Relaxed structures: BaTlO6I

One point defect at a time was put into BaTlO6I: O interstitial; Tl interstitial; Cu interstitial. The perfect cell has 27 atoms. Its lattice was held, and the atoms relaxed.

BaTlO6I (P312), relaxed in r2SCAN+D3(BJ)-ATM:
{"group": "P312", "cell": {"a": 5.566, "c": 5.572}, "sites": [["Ba", "1d", "1/3", "2/3", 0.5], ["I", "1e", "2/3", "1/3", 0], ["O", "6l", 0.3819, 0.0661, 0.8024], ["Tl", "1a", 0, 0, 0]]}

A neutral O interstitial in BaTlO6I (P312), 27-atom cell, relaxed in HSE06:
28
Lattice="-2.7759 -4.8081 5.6155 5.5519 0 5.6155 -2.7759 4.8081 5.6155" pbc="T T T"
O 2.009 0.235 4.374
O -0.645 -1.93 4.499
O -1.219 1.476 4.548
Tl 0.084 -0.101 5.516
I -2.676 1.584 5.724
Tl -2.739 4.779 5.657
O 1.238 1.522 6.45
O 3.613 0.243 6.591
O -1.524 -3.307 6.702
O 0.728 -1.903 6.677
O -1.864 0.22 6.695
O -2.015 2.917 6.808
Ba -2.743 -1.65 8.423
Ba 2.792 -1.645 8.365
Ba 0.186 2.917 8.454
O 1.564 0.577 8.894
O -0.569 -1.877 9.996
O 1.618 -3.37 10.06
O -3.595 0.227 10.178
O 1.957 0.162 10.195
O -1.213 1.39 10.179
O 2.126 2.907 10.258
I 0.049 -3.279 11.074
I -2.756 1.527 11.249
Tl -0.047 -0.108 11.307
O 0.725 -1.935 12.242
O -1.957 0.246 12.373
O 1.319 1.381 12.364

A neutral O interstitial in BaTlO6I (P312), 27-atom cell, relaxed in PBEsol:
28
Lattice="-2.7851 -4.8239 5.5583 5.5702 0 5.5583 -2.7851 4.8239 5.5583" pbc="T T T"
O 2.012 0.238 4.282
O -0.649 -1.929 4.41
O -1.221 1.476 4.454
Tl 0.094 -0.091 5.453
Tl -2.747 4.792 5.599
I -2.684 1.582 5.68
O 1.236 1.568 6.388
O 3.615 0.223 6.54
O 0.739 -1.898 6.637
O -1.545 -3.302 6.657
O -1.833 0.205 6.666
O -2.009 2.932 6.769
Ba 2.817 -1.652 8.273
Ba -2.731 -1.651 8.353
Ba 0.17 2.924 8.376
O 1.557 0.585 8.742
O 1.644 -3.389 9.91
O -0.54 -1.856 9.858
O 1.874 0.143 10.026
O -3.608 0.216 10.046
O -1.206 1.386 10.054
O 2.096 2.922 10.143
I 0.061 -3.283 10.946
I -2.768 1.538 11.132
Tl -0.06 -0.111 11.27
O 0.772 -1.956 12.153
O -1.988 0.239 12.299
O 1.333 1.362 12.332

A neutral O interstitial in BaTlO6I (P312), 27-atom cell, relaxed in r2SCAN:
28
Lattice="-2.7871 -4.8274 5.6058 5.5742 0 5.6058 -2.7871 4.8274 5.6058" pbc="T T T"
O 2.011 0.243 4.338
O -0.65 -1.936 4.476
O -1.229 1.483 4.523
Tl 0.091 -0.096 5.51
I -2.686 1.587 5.725
Tl -2.751 4.797 5.666
O 1.241 1.561 6.428
O 3.607 0.232 6.583
O -1.532 -3.308 6.706
O 0.738 -1.91 6.676
O -1.854 0.215 6.7
O -2.018 2.925 6.817
Ba 2.812 -1.66 8.352
Ba -2.753 -1.649 8.418
Ba 0.184 2.94 8.443
O 1.562 0.588 8.847
O -0.542 -1.875 9.948
O 1.633 -3.402 10.021
O -1.221 1.393 10.146
O 1.932 0.149 10.154
O -3.614 0.226 10.155
O 2.117 2.919 10.249
I 0.054 -3.289 11.04
I -2.769 1.537 11.229
Tl -0.05 -0.109 11.307
O 0.752 -1.954 12.227
O -1.975 0.246 12.371
O 1.335 1.368 12.388

A neutral O interstitial in BaTlO6I (P312), 27-atom cell, relaxed in r2SCAN+D3(BJ)-ATM:
28
Lattice="-2.7831 -4.8205 5.5724 5.5662 0 5.5724 -2.7831 4.8205 5.5724" pbc="T T T"
O 2.003 0.247 4.298
O -0.65 -1.932 4.445
O -1.229 1.482 4.494
Tl 0.093 -0.094 5.478
Tl -2.749 4.789 5.64
I -2.682 1.582 5.696
O 1.236 1.573 6.38
O 3.594 0.23 6.543
O 0.739 -1.906 6.641
O -1.531 -3.302 6.674
O -1.844 0.216 6.671
O -2.019 2.922 6.789
Ba 2.813 -1.66 8.303
Ba -2.752 -1.646 8.371
Ba 0.183 2.939 8.393
O 1.557 0.586 8.791
O 1.634 -3.407 9.949
O -0.527 -1.867 9.871
O 1.933 0.145 10.096
O -3.613 0.225 10.092
O -1.221 1.388 10.08
O 2.107 2.912 10.193
I 0.056 -3.282 10.965
Tl -0.051 -0.109 11.24
I -2.766 1.535 11.163
O 0.757 -1.953 12.152
O -1.973 0.245 12.304
O 1.335 1.356 12.328

A neutral Tl interstitial in BaTlO6I (P312), 27-atom cell, spin-polarized, relaxed in HSE06:
{"group": "R3", "cell": {"a": 9.616, "c": 16.846}, "sites": [["Ba", "9b", 0.0352, 0.3635, 0.1641], ["I", "9b", 0.0012, 0.6667, 0.3372], ["O", "9b", 0.0507, 0.8391, 0.408], ["O", "9b", 0.0827, 0.8396, 0.7444], ["O", "9b", 0.0895, 0.8682, 0.0486], ["O", "9b", 0.1675, 0.7762, 0.599], ["O", "9b", 0.1724, 0.7342, 0.9324], ["O", "9b", 0.2052, 0.7729, 0.2895], ["Tl", "3a", 0, 0, 0.1393], ["Tl", "3a", 0, 0, 0.3302], ["Tl", "3a", 0, 0, 0.6892], ["Tl", "3a", 0, 0, 0.9385]]}

A neutral Tl interstitial in BaTlO6I (P312), 27-atom cell, spin-polarized, relaxed in PBEsol:
{"group": "R3", "cell": {"a": 9.648, "c": 16.675}, "sites": [["Ba", "9b", 0.0451, 0.3656, 0.1633], ["I", "9b", 0.0022, 0.6686, 0.6702], ["O", "9b", 0.041, 0.8336, 0.4123], ["O", "9b", 0.0815, 0.5756, 0.4143], ["O", "9b", 0.0937, 0.8765, 0.0445], ["O", "9b", 0.1677, 0.7782, 0.5949], ["O", "9b", 0.1704, 0.7275, 0.9286], ["O", "9b", 0.2098, 0.7751, 0.2932], ["Tl", "3a", 0, 0, 0.1386], ["Tl", "3a", 0, 0, 0.3311], ["Tl", "3a", 0, 0, 0.6984], ["Tl", "3a", 0, 0, 0.9344]]}

A neutral Tl interstitial in BaTlO6I (P312), 27-atom cell, spin-polarized, relaxed in r2SCAN:
{"group": "R3", "cell": {"a": 9.655, "c": 16.817}, "sites": [["Ba", "9b", 0.0438, 0.3656, 0.1753], ["I", "9b", 0.0018, 0.668, 0.6825], ["O", "9b", 0.041, 0.8338, 0.4226], ["O", "9b", 0.0826, 0.5783, 0.4254], ["O", "9b", 0.0922, 0.8744, 0.0562], ["O", "9b", 0.1663, 0.7787, 0.6088], ["O", "9b", 0.1694, 0.7288, 0.9419], ["O", "9b", 0.2084, 0.7754, 0.3059], ["Tl", "3a", 0, 0, 0.149], ["Tl", "3a", 0, 0, 0.3416], ["Tl", "3a", 0, 0, 0.7084], ["Tl", "3a", 0, 0, 0.9449]]}

A neutral Tl interstitial in BaTlO6I (P312), 27-atom cell, spin-polarized, relaxed in r2SCAN+D3(BJ)-ATM:
{"group": "R3", "cell": {"a": 9.641, "c": 16.717}, "sites": [["Ba", "9b", 0.046, 0.3658, 0.1753], ["I", "9b", 0.0024, 0.6682, 0.6824], ["O", "9b", 0.0386, 0.8323, 0.4234], ["O", "9b", 0.0804, 0.5765, 0.4262], ["O", "9b", 0.0931, 0.8762, 0.0548], ["O", "9b", 0.166, 0.7791, 0.608], ["O", "9b", 0.1685, 0.727, 0.9412], ["O", "9b", 0.2093, 0.7757, 0.3072], ["Tl", "3a", 0, 0, 0.1487], ["Tl", "3a", 0, 0, 0.3418], ["Tl", "3a", 0, 0, 0.7108], ["Tl", "3a", 0, 0, 0.9433]]}
